Relaxed crystal structures

Cs2ZnSnTe4 (I-42m), relaxed in r2SCAN+rVV10:
{"group": "I-42m", "cell": {"a": 9.073, "c": 7.297}, "sites": [["Cs", "4c", 0, 0.5, 0], ["Zn", "2a", 0, 0, 0], ["Sn", "2b", 0, 0, 0.5], ["Te", "8i", 0.1598, 0.1598, 0.244]]}

NaSnSbTe3 (P3m1), relaxed in r2SCAN+rVV10:
{"group": "P3m1", "cell": {"a": 4.401, "c": 11.261}, "sites": [["Na", "1a", 0, 0, 0], ["Sn", "1b", "1/3", "2/3", 0.3245], ["Sb", "1c", "2/3", "1/3", 0.6669], ["Te", "1a", 0, 0, 0.5115], ["Te", "1b", "1/3", "2/3", 0.8232], ["Te", "1c", "2/3", "1/3", 0.1755]]}

NaSnSbTe3 (Imm2), relaxed in r2SCAN+rVV10:
{"group": "Imm2", "cell": {"a": 4.398, "b": 6.215, "c": 13.571}, "sites": [["Na", "2a", 0, 0, 0], ["Sn", "2a", 0, 0, 0.3318], ["Sb", "2a", 0, 0, 0.6662], ["Te", "2b", 0, 0.5, 0.0106], ["Te", "2b", 0, 0.5, 0.3277], ["Te", "2b", 0, 0.5, 0.6741]]}

Bi2Sn3Te6 (R-3m), relaxed in r2SCAN+rVV10:
{"group": "R-3m", "cell": {"a": 4.439, "c": 64.201}, "sites": [["Bi", "6c", 0, 0, 0.4512], ["Sn", "3a", 0, 0, 0], ["Sn", "6c", 0, 0, 0.2756], ["Te", "6c", 0, 0, 0.0861], ["Te", "6c", 0, 0, 0.1893], ["Te", "6c", 0, 0, 0.3621]]}
